Relaxed structures from a DFT study of W substituting for Ni at the (110) twin boundary in MnP-type NiSi

They can include metastable forms and reference structures, such as a clean host or a free molecule. Learned potentials proposed many of the starting structures, and made any amorphous part.

A periodic cell (Ni47Si48W), relaxed in r2SCAN:
96
Lattice="10.2221 0 0 0 10.034 0 0 0 11.1379" pbc="T T T"
Si 0.911 4.221 0.424
Si 6.008 4.2 0.448
Si 0.91 7.487 0.424
Si 6.01 7.508 0.448
Si 6.01 0.837 0.465
Si 0.9 0.838 0.55
Ni 2.53 2.54 1.038
Ni 7.589 2.545 1.015
Ni 2.53 9.169 1.039
Ni 7.59 9.164 1.016
Ni 2.516 5.855 1.058
Ni 7.624 5.854 1.062
Ni 5.06 2.529 1.717
Ni 10.183 2.609 1.67
Ni 5.075 5.855 1.739
Ni 10.172 5.854 1.736
Ni 10.183 9.1 1.669
Ni 5.06 9.18 1.718
Si 8.482 0.838 2.2
Si 3.486 0.838 2.283
Si 3.48 4.205 2.326
Si 8.563 4.179 2.33
Si 3.48 7.504 2.328
Si 8.563 7.529 2.33
Si 6.733 2.534 3.235
Si 1.735 2.602 3.215
Si 1.734 9.108 3.217
Si 6.735 9.174 3.236
Si 1.587 5.855 3.27
Si 6.753 5.854 3.259
W 0.098 0.838 3.687
Ni 5.152 0.836 3.831
Ni 5.155 4.19 3.842
Ni 5.156 7.519 3.842
Ni 0.029 4.095 3.859
Ni 0.028 7.615 3.859
Ni 2.676 0.839 4.487
Ni 7.648 0.838 4.472
Ni 2.606 4.227 4.541
Ni 7.702 4.188 4.531
Ni 2.607 7.483 4.541
Ni 7.703 7.519 4.531
Si 4.192 2.517 5.114
Si 4.218 5.855 5.123
Si 9.324 5.854 5.085
Si 4.192 9.192 5.115
Si 9.276 2.489 5.183
Si 9.276 9.222 5.182
Si 0.912 0.837 6.045
Si 6.023 0.837 6.036
Si 6.022 4.174 6.043
Si 6.023 7.536 6.043
Si 0.915 4.175 6.054
Si 0.915 7.535 6.053
Ni 2.51 2.501 6.644
Ni 2.518 5.854 6.624
Ni 7.626 5.853 6.614
Ni 2.509 9.209 6.644
Ni 7.61 2.511 6.657
Ni 7.611 9.198 6.656
Ni 5.067 2.505 7.312
Ni 5.069 5.855 7.302
Ni 10.181 5.855 7.293
Ni 5.067 9.205 7.312
Ni 10.178 2.52 7.354
Ni 10.178 9.188 7.353
Si 3.462 0.838 7.909
Si 8.587 0.837 7.912
Si 3.468 4.182 7.887
Si 8.569 4.195 7.895
Si 3.468 7.528 7.886
Si 8.569 7.514 7.894
Si 1.64 2.512 8.848
Si 6.745 2.507 8.839
Si 1.646 5.854 8.797
Si 6.75 5.854 8.808
Si 1.639 9.197 8.847
Si 6.745 9.201 8.838
Ni 0.031 0.838 9.448
Ni 5.143 0.837 9.413
Ni 0.038 4.204 9.385
Ni 5.148 4.189 9.398
Ni 0.038 7.505 9.384
Ni 5.148 7.519 9.398
Ni 2.571 0.837 10.116
Ni 7.707 0.838 10.101
Ni 2.603 4.201 10.08
Ni 7.696 4.192 10.084
Ni 2.603 7.51 10.08
Ni 7.696 7.517 10.083
Si 4.193 2.519 10.657
Si 9.31 2.538 10.668
Si 4.197 5.854 10.675
Si 9.294 5.854 10.665
Si 4.194 9.19 10.657
Si 9.31 9.171 10.667

A periodic cell (Ni71Si72W), relaxed in r2SCAN with the first 24 atoms held:
144
Lattice="5.5689 6.1081 0 -5.5689 6.1081 0 0 0 25.0817" pbc="T T T"
Ni -0.311 5.533 0.007
Ni -0.311 11.641 0.007
Si -0.963 3.313 0.412
Si -0.963 9.421 0.412
Si -1.763 7.01 0.972
Si 3.806 7.011 0.972
Ni 0.387 1.621 1.335
Ni -2.457 4.832 1.305
Ni 3.112 4.832 1.305
Ni 0.387 7.729 1.335
Si -4.619 5.471 1.932
Si 0.95 5.47 1.932
Si -1.834 2.417 23.15
Si -1.834 8.524 23.15
Ni -2.398 4.675 23.747
Ni 3.171 4.675 23.747
Ni 0.327 1.778 23.777
Ni 0.327 7.886 23.777
Si 1.022 3.957 24.109
Si 1.022 10.065 24.109
Si -3.747 6.367 24.67
Si 1.822 6.367 24.67
Ni -3.096 8.587 25.075
Ni 2.473 8.587 25.075
Si 1.892 3.08 2.237
Si 1.887 9.191 2.232
Ni -0.344 3.757 2.73
Ni -0.351 9.869 2.726
Ni -3.112 6.897 2.861
Ni 2.457 6.9 2.857
Si -0.903 1.53 3.267
Si -0.906 7.641 3.27
Si -1.849 5.162 3.624
Si 3.709 5.16 3.63
Ni -2.442 2.935 4.185
Ni -5.227 5.914 4.153
Ni 0.343 5.917 4.154
Ni -2.444 9.044 4.199
Si 0.94 9.761 4.636
Si 0.938 3.661 4.653
Si -3.714 7.334 5.082
Si 1.854 7.336 5.08
Ni -0.341 1.958 5.52
Ni -0.345 8.065 5.524
Ni -3.124 5.076 5.553
Ni 2.442 5.074 5.576
Si 4.627 5.793 6.044
Si -0.918 5.786 6.067
Si -1.866 3.357 6.446
Si -1.877 9.457 6.477
Ni 0.323 10.186 6.918
Ni 0.342 4.071 6.962
Ni -2.429 7.197 6.985
Ni 3.122 7.194 6.986
Si 0.939 1.809 7.425
Si 0.936 7.935 7.423
Si -3.745 5.5 7.823
Si 1.864 5.476 7.88
Ni -0.317 6.224 8.322
Ni 5.198 6.218 8.287
Ni 2.457 3.2 8.427
Ni 2.42 9.37 8.354
Si -0.97 4.014 8.858
Si -0.916 10.102 8.891
Si 3.686 7.655 9.239
Si -1.816 7.612 9.267
Ni 0.281 2.304 9.595
Ni -2.487 5.394 9.739
Ni 0.37 8.368 9.651
Ni 3.154 5.427 9.791
Si -4.758 6.031 10.223
Si 0.908 6.11 10.313
Si 1.826 3.776 10.618
Si 1.858 9.791 10.607
Ni -0.322 4.333 11.176
Ni 2.438 7.55 11.208
Ni -0.316 10.417 11.224
W -3.281 7.577 11.307
Si -0.95 2.144 11.543
Si -0.954 8.26 11.578
Si -1.712 5.831 12.054
Si 3.758 5.853 12.12
Ni -2.43 3.627 12.525
Ni 0.244 0.548 12.64
Ni 3.148 3.689 12.6
Ni 0.373 6.73 12.593
Si 0.981 8.969 12.971
Si 0.968 2.866 13.056
Si -3.707 5.313 13.454
Si 1.81 5.269 13.561
Ni -0.372 4.55 13.879
Ni 2.454 7.462 13.907
Ni -0.326 10.655 13.909
Ni -3.136 7.516 14.029
Si -0.946 6.812 14.477
Si 4.607 6.811 14.527
Si -1.879 3.092 14.805
Si -1.84 9.235 14.831
Ni 0.335 2.423 15.332
Ni 0.356 8.533 15.295
Ni -2.442 5.378 15.42
Ni 3.114 5.391 15.469
Si 0.901 4.649 15.847
Si 0.926 10.757 15.828
Si -3.737 7.091 16.244
Si 1.836 7.12 16.213
Ni 5.226 6.345 16.747
Ni -0.35 6.359 16.732
Ni 2.444 3.223 16.762
Ni 2.44 9.347 16.761
Si -0.952 2.497 17.227
Si -0.931 8.605 17.224
Si -1.852 4.934 17.649
Si 3.721 4.917 17.667
Ni 0.343 4.187 18.101
Ni 3.119 7.177 18.146
Ni 0.346 10.301 18.107
Ni -2.441 7.186 18.155
Si -4.636 6.458 18.642
Si 0.925 6.454 18.636
Si 1.856 2.785 19.026
Si 1.854 8.89 19.019
Ni -0.338 2.06 19.518
Ni -0.339 8.169 19.521
Ni -3.125 5.047 19.563
Ni 2.44 5.046 19.565
Si -0.934 4.315 20.002
Si -0.934 10.422 20.009
Si -1.839 6.742 20.447
Si 3.729 6.741 20.442
Ni -2.44 2.885 20.923
Ni -5.224 6.013 20.896
Ni 0.344 6.015 20.894
Ni -2.44 8.996 20.93
Si 0.936 2.129 21.457
Si 0.936 8.237 21.456
Si -3.693 4.599 21.815
Si 1.873 4.601 21.817
Ni -0.333 3.856 22.223
Ni -0.332 9.963 22.226
Ni -3.135 6.823 22.356
Ni 2.435 6.824 22.354
Si -0.898 6.141 22.85
Si 4.67 6.141 22.85

A periodic cell (Ni71Si72W), relaxed in r2SCAN with the first 24 atoms held:
144
Lattice="5.5689 6.1081 0 -5.5689 6.1081 0 0 0 25.0817" pbc="T T T"
Ni -0.311 5.533 0.007
Ni -0.311 11.641 0.007
Si -0.963 3.313 0.412
Si -0.963 9.421 0.412
Si -1.763 7.01 0.972
Si 3.806 7.011 0.972
Ni 0.387 1.621 1.335
Ni -2.457 4.832 1.305
Ni 3.112 4.832 1.305
Ni 0.387 7.729 1.335
Si -4.619 5.471 1.932
Si 0.95 5.47 1.932
Si -1.834 2.417 23.15
Si -1.834 8.524 23.15
Ni -2.398 4.675 23.747
Ni 3.171 4.675 23.747
Ni 0.327 1.778 23.777
Ni 0.327 7.886 23.777
Si 1.022 3.957 24.109
Si 1.022 10.065 24.109
Si -3.747 6.367 24.67
Si 1.822 6.367 24.67
Ni -3.096 8.587 25.075
Ni 2.473 8.587 25.075
Si 1.898 3.082 2.236
Si 1.891 9.193 2.232
Ni -0.336 3.762 2.73
Ni -0.339 9.872 2.733
Ni -3.105 6.905 2.86
Ni 2.463 6.906 2.853
Si -0.895 1.536 3.266
Si -0.898 7.649 3.268
Si -1.833 5.177 3.623
Si 3.735 5.18 3.626
Ni -2.423 2.951 4.18
Ni -5.204 5.937 4.155
Ni 0.363 5.935 4.152
Ni -2.421 9.064 4.194
Si 0.971 3.682 4.639
Si 0.963 9.79 4.644
Si -3.691 7.36 5.084
Si 1.87 7.359 5.073
Ni -0.304 1.973 5.52
Ni -0.326 8.097 5.519
Ni -3.097 5.108 5.561
Ni 2.477 5.105 5.567
Si -0.896 5.834 6.061
Si 4.667 5.818 6.058
Si -1.792 3.403 6.405
Si -1.826 9.508 6.473
Ni 0.392 4.122 6.921
Ni 0.359 10.217 6.945
Ni -2.412 7.241 6.982
Ni 3.16 7.234 6.965
Si 0.963 7.963 7.415
Si 0.957 1.878 7.457
Si -3.701 5.541 7.84
Si 1.897 5.535 7.868
Ni -0.283 6.27 8.316
Ni 5.247 6.277 8.307
Ni 2.506 9.382 8.261
Ni 2.475 3.285 8.381
Si -0.878 4.028 8.852
Si -0.854 10.158 8.962
Si 3.688 7.65 9.249
Si -1.834 7.686 9.228
Ni 0.322 2.3 9.705
Ni -2.35 5.479 9.696
Ni 0.376 8.379 9.65
Ni 3.152 5.413 9.805
Si -4.569 6.15 10.215
Si 0.889 6.096 10.299
Si 2.054 9.759 10.41
Si 1.841 3.735 10.635
Ni -0.378 4.365 11.218
Ni 2.396 7.524 11.193
Ni -3.149 7.602 11.164
Si -1 8.198 11.548
W -0.014 10.43 11.516
Si -1.087 2.227 11.579
Si -1.879 5.883 12.132
Si 3.717 5.867 12.12
Ni -2.65 3.654 12.512
Ni 0.254 0.711 12.574
Ni 3.081 3.612 12.587
Ni 0.267 6.576 12.553
Si 0.941 2.839 12.952
Si 0.81 8.758 13.147
Si 1.75 5.174 13.545
Si -3.946 5.255 13.461
Ni 2.419 7.359 13.84
Ni -0.432 4.481 13.888
Ni -3.14 7.386 13.853
Ni -0.511 10.666 14.071
Si -0.975 6.77 14.475
Si 4.551 6.795 14.504
Si -1.963 3.041 14.77
Si -1.955 9.125 14.837
Ni 0.299 2.359 15.292
Ni -2.51 5.308 15.35
Ni 0.291 8.454 15.39
Ni 3.043 5.339 15.463
Si 0.851 4.58 15.837
Si 0.901 10.693 15.848
Si 1.803 7.049 16.231
Si -3.739 7.055 16.183
Ni -0.396 6.303 16.721
Ni 5.188 6.292 16.716
Ni 2.382 3.167 16.778
Ni 2.404 9.276 16.765
Si -0.986 2.446 17.205
Si -1.007 8.555 17.26
Si -1.91 4.89 17.619
Si 3.676 4.871 17.662
Ni 0.295 4.15 18.085
Ni 3.09 7.13 18.148
Ni 0.309 10.254 18.096
Ni -2.492 7.135 18.167
Si -4.68 6.415 18.623
Si 0.884 6.414 18.637
Si 1.815 2.755 19.029
Si 1.829 8.852 19.027
Ni -0.369 2.026 19.505
Ni -0.367 8.138 19.53
Ni -3.155 5.016 19.553
Ni 2.413 5.019 19.568
Si -0.957 4.289 19.997
Si -0.954 10.398 20.008
Si -1.867 6.71 20.447
Si 3.705 6.717 20.442
Ni -2.459 2.867 20.925
Ni -5.245 5.996 20.891
Ni 0.321 5.993 20.894
Ni -2.463 8.973 20.927
Si 0.91 2.112 21.45
Si 0.919 8.219 21.46
Si -3.701 4.593 21.813
Si 1.864 4.589 21.818
Ni -0.341 3.85 22.223
Ni -0.339 9.957 22.223
Ni -3.147 6.82 22.36
Ni 2.427 6.817 22.359
Si -0.905 6.14 22.85
Si 4.667 6.139 22.851

A periodic cell (Ni71Si72W), relaxed in r2SCAN with the first 24 atoms held:
144
Lattice="5.5689 6.1081 0 -5.5689 6.1081 0 0 0 25.0817" pbc="T T T"
Ni -0.311 5.533 0.007
Ni -0.311 11.641 0.007
Si -0.963 3.313 0.412
Si -0.963 9.421 0.412
Si -1.763 7.01 0.972
Si 3.806 7.011 0.972
Ni 0.387 1.621 1.335
Ni -2.457 4.832 1.305
Ni 3.112 4.832 1.305
Ni 0.387 7.729 1.335
Si -4.619 5.471 1.932
Si 0.95 5.47 1.932
Si -1.834 2.417 23.15
Si -1.834 8.524 23.15
Ni -2.398 4.675 23.747
Ni 3.171 4.675 23.747
Ni 0.327 1.778 23.777
Ni 0.327 7.886 23.777
Si 1.022 3.957 24.109
Si 1.022 10.065 24.109
Si -3.747 6.367 24.67
Si 1.822 6.367 24.67
Ni -3.096 8.587 25.075
Ni 2.473 8.587 25.075
Si 1.89 3.081 2.237
Si 1.893 9.187 2.235
Ni -0.344 3.756 2.731
Ni -0.348 9.869 2.721
Ni -3.111 6.894 2.861
Ni 2.46 6.896 2.865
Si -0.9 1.53 3.275
Si -0.901 7.635 3.267
Si -1.849 5.161 3.631
Si 3.712 5.159 3.634
Ni -2.438 2.933 4.193
Ni -5.227 5.915 4.161
Ni 0.348 5.915 4.162
Ni -2.44 9.04 4.188
Si 0.954 9.758 4.621
Si 0.938 3.657 4.657
Si -3.713 7.338 5.086
Si 1.872 7.327 5.104
Ni -0.346 1.959 5.54
Ni -0.329 8.06 5.513
Ni -3.122 5.082 5.565
Ni 2.44 5.077 5.579
Si -0.933 5.801 6.063
Si 4.637 5.796 6.065
Si -1.842 9.471 6.432
Si -1.881 3.347 6.458
Ni 0.367 10.185 6.883
Ni 0.314 4.084 6.953
Ni -2.426 7.218 6.993
Ni 3.107 7.16 7.048
Si 0.952 1.841 7.434
Si 0.909 7.924 7.45
Si -3.739 5.527 7.86
Si 1.809 5.473 7.92
Ni -0.373 6.212 8.335
Ni 5.259 6.261 8.283
Ni 2.48 3.223 8.355
Ni 2.401 9.386 8.356
Si -0.832 10.014 8.813
Si -0.959 4.018 8.902
Si 3.67 7.74 9.25
Si -1.892 7.606 9.279
Ni 0.289 2.268 9.663
Ni 0.339 8.31 9.702
Ni -2.493 5.401 9.799
W 3.299 5.417 9.94
Si -4.793 6.065 10.322
Si 0.897 6.059 10.319
Si 1.76 3.651 10.595
Si 1.831 9.793 10.622
Ni -0.386 4.325 11.236
Ni -3.216 7.516 11.198
Ni 2.375 7.611 11.289
Ni -0.252 10.378 11.37
Si -1.025 2.139 11.594
Si -1.063 8.251 11.567
Si -1.852 5.85 12.123
Si 3.797 5.913 12.332
Ni 3.083 3.7 12.484
Ni 0.343 0.627 12.629
Ni -2.467 3.635 12.562
Ni 0.273 6.691 12.552
Si 0.946 8.922 12.942
Si 0.972 2.841 12.964
Si -3.79 5.221 13.542
Si 1.73 5.236 13.546
Ni -0.399 4.512 13.889
Ni -3.107 7.424 13.869
Ni 2.452 7.409 13.887
Ni -0.386 10.649 13.927
Si -0.958 6.783 14.481
Si 4.617 6.794 14.536
Si -1.897 3.063 14.808
Si -1.895 9.176 14.77
Ni 0.351 2.381 15.287
Ni 0.343 8.489 15.286
Ni -2.449 5.349 15.436
Ni 3.107 5.347 15.436
Si 0.896 4.605 15.832
Si 0.917 10.713 15.843
Si -3.715 7.08 16.192
Si 1.841 7.082 16.199
Ni 2.441 3.194 16.743
Ni -0.348 6.331 16.721
Ni 5.224 6.319 16.733
Ni 2.442 9.303 16.766
Si -0.94 2.469 17.212
Si -0.941 8.582 17.204
Si -1.852 4.903 17.651
Si 3.71 4.894 17.651
Ni 0.343 4.171 18.089
Ni -2.446 7.162 18.136
Ni 3.121 7.154 18.137
Ni 0.342 10.276 18.094
Si -4.64 6.44 18.632
Si 0.924 6.438 18.628
Si 1.859 2.769 19.013
Si 1.857 8.872 19.022
Ni -0.337 2.047 19.51
Ni -0.338 8.155 19.509
Ni -3.126 5.035 19.558
Ni 2.441 5.037 19.561
Si -0.929 4.303 20
Si -0.931 10.411 20
Si -1.84 6.732 20.437
Si 3.729 6.733 20.437
Ni -2.439 2.879 20.924
Ni -5.225 6.007 20.89
Ni 0.344 6.008 20.893
Ni -2.44 8.987 20.921
Si 0.935 2.123 21.451
Si 0.935 8.231 21.451
Si -3.693 4.595 21.814
Si 1.876 4.594 21.814
Ni -0.33 3.851 22.221
Ni -0.331 9.96 22.221
Ni -3.133 6.82 22.351
Ni 2.436 6.82 22.351
Si -0.898 6.14 22.848
Si 4.672 6.139 22.847

A periodic cell (Ni71Si72W), relaxed in r2SCAN with the first 24 atoms held:
144
Lattice="5.5689 6.1081 0 -5.5689 6.1081 0 0 0 25.0817" pbc="T T T"
Ni -0.311 5.533 0.007
Ni -0.311 11.641 0.007
Si -0.963 3.313 0.412
Si -0.963 9.421 0.412
Si -1.763 7.01 0.972
Si 3.806 7.011 0.972
Ni 0.387 1.621 1.335
Ni -2.457 4.832 1.305
Ni 3.112 4.832 1.305
Ni 0.387 7.729 1.335
Si -4.619 5.471 1.932
Si 0.95 5.47 1.932
Si -1.834 2.417 23.15
Si -1.834 8.524 23.15
Ni -2.398 4.675 23.747
Ni 3.171 4.675 23.747
Ni 0.327 1.778 23.777
Ni 0.327 7.886 23.777
Si 1.022 3.957 24.109
Si 1.022 10.065 24.109
Si -3.747 6.367 24.67
Si 1.822 6.367 24.67
Ni -3.096 8.587 25.075
Ni 2.473 8.587 25.075
Si 1.888 3.083 2.239
Si 1.892 9.189 2.239
Ni -0.345 3.759 2.735
Ni -0.348 9.87 2.729
Ni -3.113 6.901 2.861
Ni 2.458 6.899 2.865
Si -0.904 1.533 3.276
Si -0.906 7.642 3.27
Si -1.848 5.167 3.628
Si 3.718 5.167 3.64
Ni -2.442 2.939 4.199
Ni -5.225 5.916 4.162
Ni 0.345 5.92 4.159
Ni -2.447 9.049 4.195
Si 0.944 9.77 4.645
Si 0.933 3.667 4.664
Si -3.715 7.341 5.089
Si 1.853 7.342 5.094
Ni -0.346 1.963 5.538
Ni -0.345 8.073 5.523
Ni -3.112 5.081 5.56
Ni 2.442 5.086 5.578
Si -0.915 5.788 6.074
Si 4.642 5.81 6.081
Si -1.87 3.357 6.471
Si -1.848 9.481 6.452
Ni 0.352 10.203 6.936
Ni 0.326 4.067 6.991
Ni -2.431 7.198 6.983
Ni 3.105 7.199 7.017
Si 0.95 1.823 7.434
Si 0.897 7.938 7.452
Si -3.689 5.491 7.858
Si 1.817 5.517 7.874
Ni 5.267 6.184 8.328
Ni 2.482 3.293 8.35
Ni -0.379 6.224 8.351
Ni 2.42 9.346 8.371
Si -0.931 3.97 8.945
Si -0.929 10.106 8.882
Si -1.959 7.624 9.286
Si 3.708 7.671 9.281
Ni 3.159 5.487 9.745
Ni 0.29 8.355 9.681
Ni -2.442 5.361 9.805
W 0.503 2.159 9.88
Si -4.648 5.893 10.338
Si 0.865 6.09 10.291
Si 1.852 9.73 10.619
Si 2.015 3.828 10.672
Ni 2.331 7.515 11.239
Ni -0.268 4.347 11.298
Ni -3.072 7.409 11.321
Ni -0.344 10.355 11.26
Si -1.168 2.166 11.641
Si -1.005 8.194 11.599
Si 3.733 5.803 12.088
Si -1.772 5.781 12.174
Ni 0.289 0.61 12.469
Ni -2.523 3.624 12.6
Ni 3.148 3.614 12.617
Ni 0.337 6.653 12.578
Si 0.987 2.804 12.823
Si 0.92 8.895 13.002
Si 1.776 5.192 13.523
Si -3.827 5.262 13.504
Ni -0.38 4.485 13.884
Ni -3.107 7.428 13.876
Ni 2.449 7.4 13.881
Ni -0.385 10.625 13.894
Si 4.634 6.771 14.446
Si -0.926 6.76 14.493
Si -1.884 3.036 14.806
Si -1.865 9.144 14.832
Ni 0.343 2.364 15.271
Ni 0.349 8.472 15.32
Ni -2.451 5.34 15.397
Ni 3.123 5.333 15.392
Si 0.907 4.589 15.821
Si 0.916 10.704 15.816
Si -3.715 7.072 16.178
Si 1.861 7.056 16.195
Ni -0.338 6.309 16.722
Ni 5.23 6.311 16.7
Ni 2.435 3.184 16.754
Ni 2.445 9.294 16.752
Si -0.932 2.456 17.199
Si -0.947 8.566 17.221
Si -1.854 4.89 17.632
Si 3.714 4.896 17.631
Ni 0.344 4.157 18.084
Ni -2.45 7.142 18.134
Ni 3.129 7.148 18.134
Ni 0.344 10.267 18.081
Si -4.645 6.428 18.614
Si 0.932 6.428 18.627
Si 1.86 2.756 19.015
Si 1.862 8.864 19.014
Ni -0.336 2.038 19.505
Ni -3.125 5.026 19.546
Ni -0.336 8.144 19.507
Ni 2.447 5.025 19.552
Si -0.927 4.295 19.993
Si -0.926 10.402 19.992
Si -1.842 6.723 20.434
Si 3.728 6.726 20.433
Ni -2.438 2.876 20.921
Ni -5.224 6.002 20.882
Ni 0.345 6.001 20.888
Ni -2.438 8.982 20.92
Si 0.934 2.118 21.449
Si 0.935 8.226 21.449
Si -3.691 4.593 21.809
Si 1.879 4.591 21.81
Ni -0.329 3.849 22.219
Ni -0.329 9.957 22.219
Ni -3.132 6.818 22.349
Ni 2.438 6.817 22.35
Si -0.896 6.138 22.846
Si 4.675 6.137 22.843

A periodic cell (Ni71Si72W), relaxed in r2SCAN with the first 24 atoms held:
144
Lattice="5.5689 6.1081 0 -5.5689 6.1081 0 0 0 25.0817" pbc="T T T"
Ni -0.311 5.533 0.007
Ni -0.311 11.641 0.007
Si -0.963 3.313 0.412
Si -0.963 9.421 0.412
Si -1.763 7.01 0.972
Si 3.806 7.011 0.972
Ni 0.387 1.621 1.335
Ni -2.457 4.832 1.305
Ni 3.112 4.832 1.305
Ni 0.387 7.729 1.335
Si -4.619 5.471 1.932
Si 0.95 5.47 1.932
Si -1.834 2.417 23.15
Si -1.834 8.524 23.15
Ni -2.398 4.675 23.747
Ni 3.171 4.675 23.747
Ni 0.327 1.778 23.777
Ni 0.327 7.886 23.777
Si 1.022 3.957 24.109
Si 1.022 10.065 24.109
Si -3.747 6.367 24.67
Si 1.822 6.367 24.67
Ni -3.096 8.587 25.075
Ni 2.473 8.587 25.075
Si 1.888 3.085 2.236
Si 1.888 9.193 2.233
Ni -0.345 3.762 2.729
Ni -0.346 9.872 2.731
Ni -3.112 6.902 2.857
Ni 2.457 6.903 2.854
Si -0.905 1.536 3.267
Si -0.904 7.645 3.266
Si -1.847 5.172 3.626
Si 3.718 5.171 3.631
Ni -2.438 2.948 4.186
Ni -5.225 5.924 4.157
Ni 0.351 5.926 4.152
Ni -2.439 9.055 4.188
Si 0.948 3.675 4.647
Si 0.946 9.78 4.645
Si 1.865 7.346 5.071
Si -3.719 7.35 5.071
Ni -0.338 1.974 5.519
Ni -0.338 8.082 5.515
Ni -3.119 5.091 5.566
Ni 2.455 5.091 5.577
Si -0.919 5.803 6.049
Si 4.654 5.808 6.07
Si -1.849 3.378 6.447
Si -1.857 9.483 6.454
Ni 0.35 4.097 6.945
Ni -2.438 7.211 6.957
Ni 3.142 7.215 6.98
Ni 0.34 10.198 6.953
Si 0.932 1.839 7.432
Si 0.965 7.936 7.39
Si -3.722 5.52 7.865
Si 1.876 5.508 7.897
Ni -0.318 6.238 8.288
Ni 5.229 6.246 8.334
Ni 2.455 9.372 8.35
Ni 2.437 3.263 8.36
Si -0.938 4.026 8.873
Si -0.943 10.136 8.891
Si -1.86 7.646 9.172
Si 3.686 7.638 9.254
Ni 0.382 8.402 9.559
Ni 0.321 2.297 9.651
Ni -2.424 5.447 9.768
Ni 3.128 5.405 9.856
Si -4.643 6.142 10.288
Si 0.893 6.129 10.28
Si 1.776 3.724 10.631
Si 1.837 9.851 10.588
Ni -3.103 7.566 11.131
Ni -0.385 4.394 11.186
Ni 2.406 7.6 11.181
Ni -0.276 10.518 11.153
Si -0.91 8.227 11.379
Si -1 2.218 11.561
Si -1.848 5.888 12.111
Si 3.799 5.986 12.148
Ni -2.509 3.661 12.529
Ni 0.293 6.716 12.517
Ni 0.348 0.659 12.564
W 3.235 3.642 12.628
Si 0.868 8.973 12.988
Si 0.93 2.844 13.052
Si 1.682 5.281 13.44
Si -3.766 5.27 13.56
Ni -0.45 4.54 13.897
Ni -3.079 7.423 13.919
Ni 2.414 7.473 13.866
Ni -0.295 10.685 13.999
Si -0.91 6.785 14.482
Si 4.603 6.818 14.471
Si -1.924 3.087 14.8
Si -1.827 9.138 14.946
Ni 0.313 2.387 15.329
Ni 3.081 5.294 15.277
Ni 0.365 8.49 15.355
Ni -2.426 5.39 15.456
Si 0.877 4.609 15.824
Si 0.967 10.738 15.875
Si 1.88 7.042 16.186
Si -3.725 7.095 16.218
Ni -0.337 6.329 16.745
Ni 5.209 6.319 16.703
Ni 2.411 3.206 16.798
Ni 2.443 9.292 16.776
Si -0.955 2.468 17.236
Si -0.952 8.576 17.259
Si 3.691 4.922 17.603
Si -1.855 4.903 17.661
Ni 0.333 4.17 18.103
Ni 0.333 10.277 18.102
Ni -2.458 7.154 18.17
Ni 3.119 7.158 18.161
Si -4.661 6.435 18.624
Si 0.933 6.44 18.63
Si 1.839 2.759 19.04
Si 1.851 8.877 19.03
Ni -0.348 2.046 19.527
Ni 2.441 5.026 19.545
Ni -0.342 8.148 19.523
Ni -3.137 5.034 19.568
Si -0.939 4.302 20.007
Si -0.94 10.408 19.999
Si 3.719 6.724 20.445
Si -1.845 6.724 20.45
Ni -2.445 2.879 20.93
Ni -5.234 6.004 20.889
Ni 0.344 6.002 20.888
Ni -2.443 8.984 20.927
Si 0.93 2.12 21.462
Si 0.93 8.229 21.46
Si -3.7 4.596 21.817
Si 1.877 4.595 21.811
Ni -0.333 3.852 22.225
Ni -0.335 9.961 22.226
Ni -3.136 6.819 22.358
Ni 2.432 6.82 22.357
Si -0.896 6.138 22.849
Si 4.669 6.14 22.847
